Relaxed structures from a DFT study of an O vacancy holding one H in amorphous In-Ga-Zn oxide (In:Ga:Zn = 2:1:1)

They can include metastable forms and reference structures, such as a clean host or a free molecule. Learned potentials proposed many of the starting structures, and made any amorphous part.

A periodic cell (Ga18HIn36O98Zn18, charge +1), relaxed in r2SCAN:
171
Lattice="13.0108 0 0 0 13.0108 0 0 0 13.0108" pbc="T T T"
In 12.224 0.581 0.144
O 7.3 3.332 0.194
O 5.74 10.457 0.233
Zn 8.045 5.124 0.271
Zn 5.206 6.322 0.269
O 8.918 6.889 0.259
O 11.653 6.832 0.408
Zn 4.283 3.185 0.715
Zn 10.469 11.066 0.673
O 12.827 4.076 0.776
In 1.284 10.685 0.751
O 5.329 1.317 0.937
Ga 7.152 1.656 0.949
O 6.388 7.622 1.137
Ga 0.182 5.858 1.154
Zn 2.333 7.813 1.264
O 3.179 9.734 1.277
O 4.51 4.949 1.37
Zn 11.082 3.366 1.502
O 9.618 4.708 1.456
O 0.523 8.798 1.459
Zn 1.002 2.733 1.653
O 12.264 11.181 1.811
In 3.422 0.374 1.925
O 2.902 2.397 1.897
O 12.847 1.09 2.025
In 10.237 6.759 2.073
Zn 5.894 10.599 2.114
O 1.677 6.26 2.224
O 8.222 1.695 2.434
O 9.645 11.761 2.369
O 1.851 11.882 2.496
O 10.35 8.848 2.589
Zn 12.216 9.395 2.752
Ga 0.054 12.488 2.821
O 12.099 5.996 2.915
In 8.612 3.711 2.958
O 4.65 12.004 3.037
Ga 4.976 4.913 3.125
In 6.994 7.721 3.1
O 7.527 9.885 3.104
Zn 9.37 0.416 3.16
O 6.539 3.941 3.198
Ga 9.348 10.216 3.324
O 10.66 3.061 3.445
O 5.109 9.326 3.438
In 3.174 10.293 3.369
O 0.914 3.414 3.519
O 8.598 6.406 3.504
O 5.36 6.601 3.837
In 0.827 6.999 3.954
O 2.601 8.266 4.043
O 2.957 0.939 4.23
Ga 2.501 2.821 4.175
In 12.195 4.298 4.275
O 3.906 4.053 4.361
O 12.971 8.839 4.505
O 12.849 12.395 4.599
Ga 4.154 7.675 4.753
Ga 6.286 9.891 4.815
In 4.824 0.068 4.92
Zn 6.59 3.174 4.931
O 8.564 3.848 5.111
O 9.824 10.561 5.117
O 9.647 0.542 5.156
Ga 8.846 5.77 5.245
Zn 1.69 12.756 5.212
O 6.479 1.289 5.302
O 7.461 8.577 5.404
O 2.448 10.865 5.362
O 6.309 11.579 5.458
O 0.32 5.713 5.633
O 10.63 5.795 5.555
In 10.09 2.55 5.829
Ga 0.991 9.617 5.801
In 11.284 11.94 5.82
O 4.934 9.022 5.91
O 2.237 3.011 6.112
O 12.022 3.114 6.06
In 7.844 12.857 6.067
O 4.088 6.551 6.304
In 3.813 4.446 6.541
O 7.656 6.132 6.538
O 5.822 3.721 6.608
Ga 11.86 6.369 6.745
In 8.845 9.458 6.723
O 4.21 0.434 6.931
O 12.62 10.441 6.876
O 1.19 0.098 7.014
In 6.055 7.445 7.071
O 2.038 8.768 7.067
In 0.596 3.986 7.176
H 12.636 7.66 7.334
In 3.781 10.079 7.287
O 8.713 11.473 7.485
O 11.271 0.046 7.626
In 5.525 1.893 7.641
O 10.17 8.214 7.738
In 2.515 1.451 7.754
O 9.185 2.876 7.782
O 7.19 0.656 7.958
In 7.28 4.642 7.972
O 2.295 5.197 7.993
In 2.944 7.171 8.12
O 12.033 5.174 8.214
O 7.415 8.645 8.246
In 0.695 11.619 8.298
O 3.851 2.953 8.431
O 4.622 8.453 8.527
O 5.791 5.952 8.599
O 5.402 10.964 8.642
Ga 10.009 12.214 8.645
O 0.981 2.552 8.698
In 11.878 8.956 8.684
Zn 12.417 1.349 8.86
Zn 8.8 7.336 8.915
O 2.673 10.938 8.867
Zn 7.071 12.055 9.042
Ga 8.24 1.863 9.063
O 6.615 2.942 9.186
O 8.825 5.45 9.166
In 10.313 4.016 9.326
Ga 6.163 9.36 9.481
O 10.739 10.742 9.477
O 0.308 10.064 9.687
O 9.039 0.272 9.779
In 2.766 4.041 9.832
Ga 4.186 11.731 9.902
O 0.129 12.842 9.893
O 3.301 0.404 10.017
Zn 12.782 5.89 9.959
O 2.117 7.776 9.969
O 11.351 2.353 10.102
Ga 2.081 9.622 10.296
O 7.592 10.634 10.276
Zn 5.535 6.536 10.391
O 11.962 7.6 10.422
O 8.646 2.842 10.662
O 1.007 4.635 10.723
O 3.769 5.644 10.739
O 9.001 7.993 10.788
O 5.742 12.584 10.791
O 11.186 4.953 11.023
O 6.006 8.368 11.046
In 9.551 9.986 10.998
Zn 12.21 11.327 11.044
O 3.758 10.306 11.074
In 6.594 3.603 11.23
In 1.667 0.314 11.318
Ga 2.574 6.785 11.508
In 9.612 1.256 11.652
O 4.567 2.978 11.696
In 12.525 3.411 11.67
In 10.348 6.676 11.709
In 4.636 0.927 11.884
O 6.56 5.617 11.883
O 1.49 9.475 12.037
O 11.308 9.87 12.218
In 7.102 11.623 12.153
O 10.692 12.497 12.193
O 0.748 1.864 12.307
In 12.79 8.355 12.39
O 0.458 12.037 12.436
In 7.512 8.302 12.541
O 1.152 6.678 12.639
O 7.848 0.484 12.687
O 3.782 7.657 12.735
Ga 4.226 9.511 12.687
O 8.551 10.205 12.85
O 10.939 2.258 12.937
O 3.123 12.927 12.882

A periodic cell (Ga18HIn36O98Zn18, charge +1), relaxed in HSE06:
171
Lattice="13.0108 0 0 0 13.0108 0 0 0 13.0108" pbc="T T T"
In 12.223 0.603 0.113
O 7.335 3.293 0.21
O 8.929 6.867 0.245
Zn 8.044 5.105 0.283
Zn 5.204 6.315 0.275
O 5.723 10.467 0.263
O 11.651 6.846 0.41
Zn 4.313 3.16 0.746
O 12.817 4.081 0.747
Zn 10.482 11.074 0.686
In 1.275 10.694 0.755
O 5.334 1.282 0.989
Ga 7.151 1.624 0.97
Ga 0.168 5.859 1.141
O 6.405 7.612 1.12
Zn 2.308 7.816 1.247
O 3.161 9.735 1.286
O 4.547 4.931 1.383
O 0.515 8.811 1.443
Zn 11.063 3.381 1.465
O 9.596 4.715 1.493
Zn 0.989 2.734 1.639
O 12.264 11.176 1.818
O 2.901 2.395 1.943
In 3.415 0.366 1.962
O 12.851 1.08 1.987
In 10.226 6.76 2.082
Zn 5.894 10.618 2.144
O 1.65 6.269 2.212
O 8.232 1.669 2.44
O 9.639 11.737 2.39
O 1.84 11.876 2.507
O 10.352 8.838 2.605
Zn 12.217 9.388 2.756
Ga 0.044 12.494 2.807
O 12.087 5.993 2.903
In 8.623 3.664 2.965
Ga 5.015 4.923 3.132
In 6.98 7.737 3.08
O 7.529 9.872 3.132
O 4.635 12 3.067
Zn 9.359 0.387 3.195
O 6.571 3.956 3.235
Ga 9.352 10.197 3.349
O 10.672 3.05 3.415
In 3.172 10.283 3.374
O 0.911 3.422 3.499
O 8.586 6.463 3.503
O 5.111 9.331 3.457
O 5.363 6.623 3.823
In 0.825 6.996 3.942
O 2.606 8.251 4.039
Ga 2.524 2.831 4.096
O 2.97 0.943 4.242
In 12.188 4.292 4.235
O 3.916 4.067 4.338
O 12.992 8.829 4.503
O 12.821 12.434 4.581
Ga 4.162 7.686 4.754
Ga 6.285 9.898 4.838
In 4.846 0.091 4.924
Zn 6.614 3.164 4.964
O 8.594 3.849 5.104
O 9.849 10.555 5.137
O 9.635 0.545 5.185
O 6.521 1.269 5.241
Ga 8.823 5.784 5.226
Zn 1.683 12.72 5.178
O 2.437 10.845 5.341
O 10.597 5.858 5.543
O 7.461 8.613 5.458
O 6.309 11.59 5.468
O 0.294 5.724 5.603
In 10.089 2.543 5.832
Ga 1.004 9.605 5.805
In 11.304 11.929 5.829
O 4.927 9.031 5.921
O 11.998 3.154 6.026
O 2.23 3.067 6.054
In 7.829 12.872 6.096
O 4.105 6.558 6.297
In 3.815 4.467 6.49
O 7.584 6.096 6.483
O 5.791 3.69 6.627
Ga 11.842 6.393 6.716
In 8.848 9.483 6.745
O 4.216 0.504 6.91
O 12.655 10.454 6.876
O 1.224 0.072 6.995
In 0.574 4.029 7.12
In 6.068 7.461 7.072
O 2.06 8.765 7.068
H 12.621 7.686 7.313
In 3.794 10.06 7.319
O 8.705 11.488 7.496
O 11.282 0.018 7.626
In 2.48 1.527 7.601
In 5.492 1.913 7.728
O 9.212 2.843 7.781
O 10.173 8.261 7.76
O 2.296 5.222 7.943
O 7.162 0.671 7.98
In 7.243 4.661 7.969
In 2.964 7.178 8.112
O 12.025 5.199 8.181
O 7.424 8.635 8.26
In 0.728 11.626 8.302
O 3.801 2.945 8.448
O 4.633 8.449 8.526
O 0.964 2.58 8.601
O 5.786 5.975 8.595
In 11.881 8.971 8.697
O 5.407 10.953 8.675
Ga 10.013 12.214 8.651
Zn 12.435 1.354 8.862
Zn 8.818 7.339 8.923
O 2.689 10.926 8.881
Ga 8.248 1.868 9.06
O 8.833 5.44 9.087
Zn 7.071 12.062 9.075
O 6.627 2.974 9.195
In 10.313 4.024 9.294
Ga 6.184 9.348 9.493
O 10.738 10.749 9.498
O 0.317 10.07 9.673
O 9.043 0.275 9.776
In 2.698 4.076 9.763
Zn 12.75 5.898 9.933
Ga 4.199 11.708 9.944
O 0.161 12.848 9.887
O 2.143 7.779 9.964
O 3.338 0.362 10.117
O 11.366 2.394 10.061
Ga 2.084 9.617 10.302
O 7.607 10.623 10.289
Zn 5.527 6.503 10.402
O 11.969 7.615 10.426
O 8.634 2.81 10.672
O 0.967 4.629 10.687
O 3.737 5.614 10.734
O 9.029 7.983 10.793
O 5.758 12.555 10.836
O 11.158 4.964 11.001
O 6.035 8.339 11.042
In 9.557 9.975 11.005
Zn 12.222 11.325 11.043
O 3.759 10.282 11.097
In 1.677 0.312 11.338
In 6.604 3.562 11.262
Ga 2.577 6.788 11.503
In 12.501 3.416 11.642
In 9.569 1.233 11.678
In 10.368 6.682 11.721
O 4.639 2.914 11.759
In 4.64 0.877 11.935
O 6.554 5.575 11.887
O 1.472 9.492 12.034
O 11.309 9.875 12.216
In 7.105 11.583 12.172
O 10.688 12.51 12.211
O 0.729 1.872 12.267
In 12.79 8.365 12.392
O 0.455 12.047 12.442
In 7.53 8.268 12.528
O 1.148 6.686 12.625
O 7.843 0.44 12.717
O 3.781 7.654 12.734
Ga 4.221 9.511 12.717
O 8.541 10.165 12.841
O 10.926 2.262 12.901
O 3.102 12.943 12.939

A periodic cell (Ga18HIn36O98Zn18, charge -1), relaxed in r2SCAN:
171
Lattice="13.0108 0 0 0 13.0108 0 0 0 13.0108" pbc="T T T"
In 12.247 0.59 0.185
O 7.357 3.344 0.213
Zn 5.207 6.334 0.215
O 5.873 10.403 0.183
Zn 8.032 5.183 0.314
O 8.93 6.936 0.372
O 11.689 6.849 0.496
Zn 10.412 11.033 0.604
Zn 4.324 3.202 0.669
O 12.859 4.086 0.773
In 1.352 10.71 0.781
O 5.36 1.318 0.887
Ga 7.171 1.628 0.896
O 6.398 7.61 1.092
Ga 0.226 5.86 1.161
O 4.493 4.978 1.325
O 3.272 9.791 1.271
Zn 2.424 7.86 1.393
Zn 11.099 3.412 1.465
O 9.61 4.71 1.493
O 0.6 8.809 1.536
Zn 1.079 2.73 1.591
O 2.966 2.404 1.832
In 3.521 0.396 1.931
O 12.366 11.186 1.859
O 12.939 1.104 2.026
In 10.269 6.758 2.147
Zn 6.016 10.652 2.083
O 1.7 6.251 2.249
O 8.216 1.575 2.389
O 9.734 11.751 2.369
O 1.953 11.89 2.53
O 10.437 8.841 2.669
Zn 12.291 9.431 2.829
Ga 0.163 12.511 2.84
In 8.586 3.569 2.881
O 4.801 12.028 2.935
O 12.109 5.926 2.963
In 7.013 7.743 3.043
Zn 9.513 0.44 3.145
O 6.502 3.888 3.093
Ga 4.979 4.92 3.076
O 7.645 9.867 3.072
O 10.664 2.92 3.353
O 5.258 9.326 3.4
Ga 9.446 10.23 3.388
In 3.328 10.339 3.378
O 1.004 3.426 3.469
O 8.603 6.428 3.521
O 5.402 6.592 3.806
O 2.692 8.283 3.856
In 0.839 6.99 3.964
O 3.014 0.97 4.215
Ga 2.553 2.809 4.197
In 12.229 4.135 4.205
O 3.942 4.066 4.346
O 12.923 8.725 4.613
O 12.947 12.52 4.609
Ga 4.181 7.678 4.706
Zn 6.437 3.078 4.825
Ga 6.413 9.867 4.821
O 8.39 3.653 5.002
In 4.756 12.894 5.008
O 9.679 0.625 5.139
Ga 8.734 5.559 5.149
O 9.896 10.642 5.167
O 6.364 1.23 5.294
O 3.253 11.282 5.333
Zn 1.78 12.723 5.265
O 10.47 5.045 5.53
O 7.635 8.649 5.476
O 6.419 11.545 5.475
O 0.183 5.721 5.642
In 11.33 12.131 5.81
In 10.111 2.689 5.86
O 5.026 8.961 5.857
O 12.146 2.948 6.012
In 7.872 12.927 6.013
O 2.257 3.058 6.112
O 4.05 6.563 6.256
H 10.739 7.468 6.407
Ga 0.302 9.036 6.384
O 7.626 6.081 6.454
O 5.816 3.725 6.565
In 3.823 4.478 6.553
Ga 11.56 6.165 6.556
In 8.94 9.552 6.844
O 12.542 10.689 6.842
O 2.1 8.844 6.872
O 1.238 0.099 7.045
O 4.207 0.461 7.038
In 6.068 7.446 7.04
In 0.586 4.032 7.142
In 3.81 10.175 7.148
O 8.747 11.585 7.514
O 11.215 0.283 7.602
In 5.522 1.92 7.617
In 2.519 1.479 7.81
O 9.146 2.962 7.783
O 7.207 0.707 7.914
In 7.266 4.646 7.94
O 2.264 5.285 7.978
In 2.9 7.278 8.055
O 11.958 5.208 8.164
O 7.37 8.611 8.246
In 0.689 11.62 8.331
O 3.849 3.034 8.431
O 10.036 8.774 8.448
O 4.595 8.499 8.46
O 5.769 5.957 8.571
O 5.409 10.987 8.578
O 0.988 2.633 8.688
In 12.144 8.625 8.715
Ga 10.045 12.369 8.659
Zn 12.438 1.404 8.823
O 2.691 10.924 8.838
Zn 7.107 12.037 8.921
Zn 8.743 7.379 9.015
Ga 8.213 1.908 9.052
O 8.812 5.502 9.098
O 6.602 2.967 9.186
In 10.262 4.047 9.37
Ga 6.116 9.366 9.444
O 10.839 11.111 9.661
O 8.992 0.364 9.794
In 2.742 4.129 9.796
O 0.322 10.096 9.753
Ga 4.193 11.751 9.836
O 0.203 12.935 9.879
O 3.315 0.43 10.012
Zn 12.732 5.86 9.953
O 2.145 7.823 9.97
O 11.353 2.384 10.093
O 7.601 10.606 10.174
Ga 2.097 9.672 10.323
Zn 5.528 6.547 10.37
O 11.988 7.548 10.571
O 8.664 2.915 10.654
O 0.975 4.645 10.712
In 9.62 9.883 10.742
O 5.755 12.58 10.738
O 3.763 5.668 10.794
O 8.943 7.923 10.913
O 5.986 8.377 11.025
O 11.149 4.959 11.065
O 3.786 10.351 11.07
Zn 12.213 11.363 11.073
In 6.632 3.616 11.242
In 1.691 0.328 11.337
Ga 2.58 6.856 11.533
In 9.647 1.292 11.632
O 4.63 2.974 11.685
In 12.528 3.406 11.665
In 10.369 6.69 11.829
In 4.664 0.916 11.851
O 6.585 5.626 11.868
In 7.174 11.625 12.031
O 1.55 9.467 12.085
O 11.303 9.839 12.208
O 0.773 1.885 12.332
O 10.704 12.564 12.291
O 0.481 12.039 12.447
In 7.53 8.381 12.547
In 12.823 8.393 12.473
O 7.848 0.512 12.59
O 1.16 6.682 12.653
Ga 4.284 9.538 12.674
O 8.641 10.243 12.692
O 3.793 7.691 12.763
O 10.971 2.295 12.916
O 3.154 12.934 12.881

A periodic cell (Ga18HIn36O98Zn18, charge -1), relaxed in HSE06:
171
Lattice="13.0108 0 0 0 13.0108 0 0 0 13.0108" pbc="T T T"
In 12.245 0.61 0.152
O 7.384 3.306 0.217
Zn 5.205 6.329 0.223
O 5.846 10.416 0.21
Zn 8.035 5.16 0.314
O 8.948 6.911 0.343
O 11.69 6.858 0.489
Zn 10.429 11.04 0.625
Zn 4.346 3.173 0.705
O 12.851 4.094 0.749
In 1.338 10.715 0.788
O 5.36 1.287 0.935
Ga 7.165 1.603 0.914
O 6.424 7.599 1.076
Ga 0.214 5.862 1.158
O 4.524 4.959 1.336
O 3.248 9.784 1.282
Zn 11.081 3.423 1.434
Zn 2.391 7.859 1.357
O 9.588 4.712 1.518
O 0.585 8.819 1.522
Zn 1.063 2.729 1.585
O 2.961 2.403 1.892
O 12.357 11.18 1.865
In 3.508 0.385 1.969
O 12.942 1.088 1.989
In 10.26 6.756 2.141
Zn 6.009 10.655 2.108
O 1.679 6.264 2.249
O 8.223 1.561 2.394
O 9.721 11.72 2.397
O 1.937 11.872 2.552
O 10.435 8.825 2.688
Zn 12.286 9.422 2.836
Ga 0.147 12.511 2.828
In 8.597 3.539 2.889
O 12.099 5.931 2.945
In 7 7.751 3.024
O 4.779 12.016 2.958
O 6.529 3.896 3.119
Ga 5.011 4.924 3.082
O 7.642 9.849 3.101
Zn 9.469 0.395 3.183
O 10.673 2.936 3.334
O 5.259 9.323 3.42
Ga 9.444 10.204 3.417
In 3.326 10.327 3.391
O 0.988 3.431 3.455
O 8.594 6.468 3.517
O 5.403 6.606 3.79
O 2.697 8.286 3.88
In 0.837 6.998 3.957
Ga 2.569 2.816 4.114
O 3.016 0.968 4.225
In 12.216 4.146 4.179
O 3.951 4.071 4.326
O 12.942 8.723 4.62
O 12.924 12.538 4.594
Ga 4.192 7.685 4.71
Zn 6.457 3.06 4.847
Ga 6.42 9.865 4.841
O 8.408 3.658 4.999
In 4.762 12.896 5.019
Ga 8.721 5.575 5.13
O 9.66 0.627 5.166
O 9.922 10.638 5.186
Zn 1.773 12.683 5.239
O 6.385 1.203 5.251
O 3.27 11.275 5.346
O 10.457 5.081 5.504
O 7.649 8.678 5.518
O 6.421 11.546 5.483
O 0.174 5.733 5.611
In 11.347 12.12 5.824
In 10.104 2.695 5.853
O 5.036 8.957 5.87
O 12.122 2.984 5.987
In 7.854 12.937 6.043
O 2.245 3.109 6.055
O 4.068 6.564 6.251
O 7.58 6.062 6.417
H 10.772 7.515 6.373
Ga 0.317 9.037 6.394
In 3.825 4.493 6.507
Ga 11.55 6.187 6.524
O 5.797 3.702 6.58
O 12.599 10.71 6.835
O 2.117 8.844 6.879
In 8.947 9.575 6.862
O 1.257 0.09 7.026
O 4.201 0.525 7.017
In 6.083 7.46 7.049
In 0.564 4.075 7.094
In 3.818 10.166 7.161
O 8.738 11.6 7.528
O 11.229 0.251 7.608
In 2.482 1.566 7.64
In 5.495 1.941 7.689
O 9.158 2.945 7.778
O 7.178 0.72 7.937
In 7.249 4.66 7.931
O 2.26 5.312 7.933
In 2.915 7.289 8.046
O 11.953 5.233 8.128
O 7.379 8.608 8.26
In 0.728 11.634 8.335
O 3.809 3.044 8.423
O 10.055 8.772 8.417
O 4.604 8.501 8.458
O 0.978 2.665 8.606
O 5.781 5.974 8.566
O 5.412 10.982 8.607
In 12.149 8.64 8.714
Ga 10.047 12.366 8.669
Zn 12.454 1.409 8.821
O 2.706 10.916 8.849
Ga 8.218 1.915 9.047
O 8.823 5.498 9.04
Zn 8.767 7.385 9.011
Zn 7.106 12.043 8.957
O 6.612 2.995 9.193
In 10.252 4.048 9.356
Ga 6.133 9.358 9.452
In 2.682 4.161 9.729
O 0.331 10.108 9.745
O 10.821 11.107 9.682
O 9.002 0.376 9.791
Zn 12.704 5.863 9.917
Ga 4.201 11.731 9.873
O 0.227 12.942 9.874
O 2.165 7.825 9.966
O 3.349 0.389 10.108
O 11.373 2.424 10.056
O 7.614 10.603 10.196
Ga 2.098 9.666 10.327
Zn 5.523 6.52 10.375
O 12.002 7.56 10.568
O 8.66 2.896 10.658
O 0.947 4.647 10.684
O 3.736 5.643 10.774
In 9.621 9.894 10.78
O 5.767 12.553 10.786
O 8.981 7.928 10.905
O 11.13 4.97 11.043
O 6.019 8.352 11.018
O 3.784 10.329 11.089
Zn 12.23 11.35 11.067
In 6.636 3.583 11.265
In 1.695 0.327 11.352
Ga 2.584 6.851 11.523
In 12.512 3.415 11.642
In 9.605 1.273 11.656
O 4.687 2.913 11.741
In 10.394 6.699 11.823
In 4.661 0.868 11.9
O 6.578 5.59 11.871
O 1.533 9.484 12.086
In 7.168 11.589 12.058
O 11.307 9.842 12.215
O 0.756 1.892 12.3
O 10.693 12.576 12.312
In 7.551 8.341 12.526
In 12.825 8.397 12.47
O 0.478 12.048 12.453
O 7.843 0.472 12.622
O 1.173 6.695 12.658
Ga 4.271 9.54 12.701
O 8.626 10.208 12.706
O 3.797 7.688 12.753
O 10.96 2.3 12.882
O 3.127 12.953 12.94

A periodic cell (Ga18HIn36O98Zn18, charge +1), relaxed in r2SCAN:
171
Lattice="13.0108 0 0 0 13.0108 0 0 0 13.0108" pbc="T T T"
In 12.212 0.533 0.144
O 7.281 3.363 0.194
O 5.768 10.461 0.209
Zn 8.058 5.143 0.287
Zn 5.229 6.343 0.289
O 8.943 6.909 0.272
O 11.682 6.83 0.45
Zn 10.436 11.057 0.641
Zn 4.311 3.204 0.693
In 1.299 10.705 0.72
O 12.841 4.066 0.78
O 5.355 1.327 0.904
Ga 7.18 1.68 0.939
Ga 0.203 5.846 1.129
O 6.428 7.624 1.159
Zn 2.335 7.834 1.277
O 3.192 9.761 1.255
O 4.549 4.953 1.382
O 0.536 8.829 1.441
Zn 11.083 3.363 1.479
O 9.63 4.722 1.463
Zn 1.049 2.69 1.572
O 2.944 2.381 1.838
O 12.271 11.224 1.781
In 3.458 0.368 1.887
O 12.857 1.102 2
In 10.255 6.777 2.086
Zn 5.91 10.598 2.09
O 1.651 6.281 2.231
O 8.252 1.746 2.424
O 9.643 11.778 2.354
O 1.866 11.9 2.47
O 10.349 8.88 2.577
Zn 12.21 9.441 2.706
Ga 0.075 12.511 2.809
In 8.669 3.753 3.006
O 12.073 5.964 2.985
O 4.679 12.019 3.018
Zn 9.384 0.442 3.131
Ga 5.008 4.923 3.138
In 7.027 7.716 3.13
O 7.526 9.89 3.096
O 6.605 4.01 3.249
Ga 9.341 10.241 3.321
In 3.179 10.317 3.344
O 10.706 3.045 3.425
O 5.095 9.342 3.415
O 1.002 3.367 3.459
O 8.663 6.435 3.553
O 5.352 6.627 3.828
In 0.778 7.029 3.945
O 2.579 8.285 4.027
O 2.984 0.936 4.214
Ga 2.555 2.802 4.188
In 12.314 4.202 4.203
O 3.948 4.039 4.367
O 12.964 8.886 4.455
O 12.856 12.46 4.584
Ga 4.13 7.687 4.735
Ga 6.249 9.912 4.79
In 4.85 0.092 4.902
Zn 6.636 3.225 4.964
O 9.655 0.565 5.134
O 9.773 10.616 5.122
O 6.513 1.321 5.244
O 8.701 3.951 5.155
Zn 1.703 12.778 5.214
Ga 8.893 5.877 5.329
O 2.469 10.883 5.337
O 7.425 8.6 5.395
O 6.324 11.594 5.457
O 0.302 5.717 5.627
Ga 1.002 9.652 5.742
In 11.296 11.948 5.801
In 10.114 2.526 5.864
O 4.901 9.038 5.895
O 12.013 3.198 6.037
In 7.848 12.906 6.048
O 2.244 3.003 6.113
O 10.447 6.471 6.053
O 4.047 6.558 6.289
O 7.506 6.107 6.461
O 5.815 3.717 6.621
In 3.806 4.445 6.551
In 8.702 9.594 6.72
O 12.638 10.48 6.784
O 4.225 0.45 6.912
Ga 12.088 6.451 6.891
O 1.212 0.072 7.02
In 6 7.459 7.069
H 10.14 7.605 7.058
O 1.993 8.788 7.057
In 0.619 3.937 7.213
In 3.753 10.1 7.275
O 8.672 11.543 7.508
O 11.239 0.092 7.593
In 5.512 1.908 7.665
In 2.526 1.399 7.818
O 9.205 2.876 7.79
O 10.008 8.337 7.764
O 7.18 0.694 7.943
In 7.261 4.671 7.965
O 2.308 5.185 8.021
In 2.911 7.179 8.1
O 7.347 8.675 8.245
O 12.105 5.09 8.264
In 0.646 11.582 8.277
O 3.839 2.95 8.446
O 4.579 8.472 8.518
In 12.237 8.587 8.501
O 5.782 5.978 8.622
O 5.383 10.987 8.621
O 0.968 2.493 8.707
Ga 10.019 12.242 8.659
Zn 12.397 1.325 8.865
O 2.654 10.953 8.866
Zn 8.655 7.364 8.994
Zn 7.072 12.074 9.02
Ga 8.233 1.887 9.064
O 8.836 5.479 9.103
O 6.614 2.974 9.191
In 10.317 4.027 9.33
Ga 6.11 9.391 9.494
O 10.758 10.797 9.474
O 0.294 9.991 9.63
O 9.011 0.296 9.774
In 2.829 4.04 9.894
Ga 4.179 11.749 9.889
O 0.126 12.814 9.872
O 3.289 0.423 9.981
Zn 12.814 5.828 10.02
O 2.122 7.775 9.965
O 11.332 2.329 10.11
Ga 2.081 9.63 10.275
O 7.576 10.639 10.255
Zn 5.535 6.56 10.413
O 11.993 7.536 10.488
O 8.652 2.875 10.659
O 1.039 4.567 10.762
O 3.79 5.663 10.785
O 8.995 7.988 10.812
O 5.736 12.604 10.77
In 9.576 9.981 10.937
O 3.777 10.306 11.048
Zn 12.19 11.281 10.986
O 11.173 4.923 11.053
O 6.002 8.387 11.058
In 6.606 3.635 11.229
In 1.657 0.304 11.294
Ga 2.596 6.82 11.521
In 9.627 1.269 11.629
O 4.554 3.004 11.658
In 12.521 3.369 11.674
In 10.375 6.678 11.732
In 4.642 0.95 11.866
O 6.582 5.645 11.889
O 1.511 9.472 12.017
In 7.123 11.645 12.124
O 11.305 9.853 12.215
O 10.675 12.495 12.182
O 0.752 1.835 12.327
In 12.803 8.362 12.385
O 0.448 12.011 12.386
O 1.169 6.679 12.636
In 7.53 8.329 12.554
O 7.86 0.507 12.672
Ga 4.243 9.526 12.67
O 3.8 7.673 12.757
O 8.574 10.226 12.807
O 3.137 12.917 12.841
O 10.951 2.242 12.934
